Relaxed crystal structures

AlPa2TaN6 (P21/c), relaxed in r2SCAN:
{"group": "P2_1/n", "cell": {"a": 5.435, "b": 5.615, "c": 7.756, "beta": 90.44}, "sites": [["Pa", "4e", 0.9869, 0.0582, 0.2521], ["Al", "2b", 0.5, 0, 0], ["Ta", "2c", 0.5, 0, 0.5], ["N", "4e", 0.1127, 0.4587, 0.2533], ["N", "4e", 0.6888, 0.3062, 0.057], ["N", "4e", 0.6946, 0.3098, 0.4399]]}

ThHfTa2N6 (Pmc21), relaxed in r2SCAN:
{"group": "Pmc2_1", "cell": {"a": 7.913, "b": 5.452, "c": 5.705}, "sites": [["Th", "2a", 0, 0.7365, 0.045], ["Hf", "2b", 0.5, 0.7561, 0.9291], ["Ta", "4c", 0.7391, 0.2505, 0.0015], ["N", "2a", 0, 0.8383, 0.4672], ["N", "2b", 0.5, 0.6098, 0.5495], ["N", "4c", 0.7949, 0.4416, 0.2938], ["N", "4c", 0.6774, 0.064, 0.672]]}

Mg2Ta2W3N8 (Cmcm), relaxed in r2SCAN:
{"group": "Cmcm", "cell": {"a": 5.832, "b": 10.185, "c": 10.458}, "sites": [["Ta", "4a", 0, 0, 0], ["Mg", "8d", 0.25, 0.25, 0], ["Ta", "4c", 0, 0.3378, 0.25], ["W", "4c", 0, 0.8337, 0.25], ["W", "8g", 0.2567, 0.0859, 0.25], ["N", "8f", 0, 0.6718, 0.1298], ["N", "8f", 0, 0.1653, 0.1221], ["N", "16h", 0.2563, 0.4188, 0.1243]]}

Mg2Ta2Mo3N8 (Cmc21), relaxed in PBEsol:
{"group": "Cmc2_1", "cell": {"a": 5.822, "b": 10.157, "c": 10.399}, "sites": [["Ta", "4a", 0, 0.7512, 0.003], ["Mg", "8b", 0.2501, 0.0005, 0.003], ["Ta", "4a", 0, 0.0872, 0.2467], ["Mo", "4a", 0, 0.587, 0.2612], ["Mo", "8b", 0.2508, 0.8374, 0.2535], ["N", "4a", 0, 0.425, 0.1384], ["N", "4a", 0, 0.9156, 0.1237], ["N", "8b", 0.2607, 0.1694, 0.1294], ["N", "4a", 0, 0.4169, 0.3815], ["N", "4a", 0, 0.9241, 0.37], ["N", "8b", 0.2436, 0.1706, 0.3782]]}

Sc6Ta5Re3N16 (Amm2), relaxed in PBEsol:
{"group": "Amm2", "cell": {"a": 10.594, "b": 5.917, "c": 10.284}, "sites": [["Re", "2a", 0, 0, 0.3333], ["Ta", "2a", 0, 0, 0.8363], ["Ta", "4d", 0, 0.2455, 0.0821], ["Re", "2b", 0.5, 0, 0.6662], ["Re", "2b", 0.5, 0, 0.1652], ["Ta", "4e", 0.5, 0.2466, 0.9188], ["Sc", "4c", 0.2448, 0, 0.4998], ["Sc", "8f", 0.246, 0.25, 0.2506], ["N", "4c", 0.1248, 0, 0.6664], ["N", "4c", 0.1216, 0, 0.1696], ["N", "8f", 0.1217, 0.2455, 0.4156], ["N", "4c", 0.3775, 0, 0.3322], ["N", "4c", 0.3799, 0, 0.8279], ["N", "8f", 0.3817, 0.2478, 0.5862]]}

Zn2Ta2Mo3N8 (Cmcm), relaxed in r2SCAN:
{"group": "Cmcm", "cell": {"a": 5.825, "b": 10.178, "c": 10.491}, "sites": [["Ta", "4a", 0, 0, 0], ["Zn", "8d", 0.25, 0.25, 0], ["Ta", "4c", 0, 0.3382, 0.25], ["Mo", "4c", 0, 0.8349, 0.25], ["Mo", "8g", 0.258, 0.087, 0.25], ["N", "8f", 0, 0.6739, 0.131], ["N", "8f", 0, 0.1652, 0.1236], ["N", "16h", 0.2552, 0.4197, 0.1249]]}

Li4Ta3Mo4Re3N16 (Amm2), relaxed in PBEsol:
{"group": "Amm2", "cell": {"a": 10.352, "b": 5.692, "c": 9.955}, "sites": [["Ta", "2a", 0, 0, 0.336], ["Mo", "2a", 0, 0, 0.8322], ["Re", "4d", 0, 0.2568, 0.0865], ["Mo", "2b", 0.5, 0, 0.6665], ["Re", "2b", 0.5, 0, 0.1693], ["Mo", "4e", 0.5, 0.2554, 0.9154], ["Ta", "4c", 0.2507, 0, -0.003], ["Li", "8f", 0.2509, 0.2472, 0.2504], ["N", "4c", 0.1187, 0, 0.6683], ["N", "4c", 0.1246, 0, 0.1644], ["N", "8f", 0.125, 0.2532, 0.4209], ["N", "4c", 0.3808, 0, 0.3299], ["N", "4c", 0.3748, 0, 0.8341], ["N", "8f", 0.3772, 0.254, 0.5843]]}

Li4Ta3W4Re3N16 (Amm2), relaxed in PBEsol:
{"group": "Amm2", "cell": {"a": 10.362, "b": 5.706, "c": 9.968}, "sites": [["Ta", "2a", 0, 0, 0.336], ["W", "2a", 0, 0, 0.8321], ["Re", "4d", 0, 0.2563, 0.087], ["W", "2b", 0.5, 0, 0.666], ["Re", "2b", 0.5, 0, 0.1694], ["W", "4e", 0.5, 0.2564, 0.9159], ["Ta", "4c", 0.2506, 0, -0.0016], ["Li", "8f", 0.2512, 0.2464, 0.2514], ["N", "4c", 0.1189, 0, 0.6693], ["N", "4c", 0.1248, 0, 0.1649], ["N", "8f", 0.1248, 0.2545, 0.4209], ["N", "4c", 0.3801, 0, 0.3311], ["N", "4c", 0.375, 0, 0.8343], ["N", "8f", 0.3767, 0.2525, 0.5844]]}

Li4Ta3Mo4Re3N16 (Amm2), relaxed in r2SCAN:
{"group": "Amm2", "cell": {"a": 10.404, "b": 5.712, "c": 9.996}, "sites": [["Ta", "2a", 0, 0, 0.336], ["Mo", "2a", 0, 0, 0.8314], ["Re", "4d", 0, 0.2571, 0.0867], ["Mo", "2b", 0.5, 0, 0.6663], ["Re", "2b", 0.5, 0, 0.1692], ["Mo", "4e", 0.5, 0.2557, 0.9153], ["Ta", "4c", 0.2502, 0, -0.0032], ["Li", "8f", 0.2514, 0.2469, 0.2502], ["N", "4c", 0.1182, 0, 0.6683], ["N", "4c", 0.1246, 0, 0.1643], ["N", "8f", 0.1249, 0.2542, 0.4208], ["N", "4c", 0.3813, 0, 0.3296], ["N", "4c", 0.3743, 0, 0.835], ["N", "8f", 0.3773, 0.2555, 0.5841]]}
